Relaxed crystal structures

BaCrN2 (I-42d), relaxed in r2SCAN:
{"group": "I-42d", "cell": {"a": 5.749, "c": 7.594}, "sites": [["Cr", "4a", 0, 0, 0], ["Ba", "4b", 0, 0, 0.5], ["N", "8d", 0.118, 0.25, 0.125]]}

Sc2TiN3 (P-3m1), relaxed in r2SCAN:
{"group": "P-3m1", "cell": {"a": 3.103, "c": 7.649}, "sites": [["Ti", "1a", 0, 0, 0], ["Sc", "2d", "1/3", "2/3", 0.6699], ["N", "2d", "1/3", "2/3", 0.1553], ["N", "1b", 0, 0, 0.5]]}
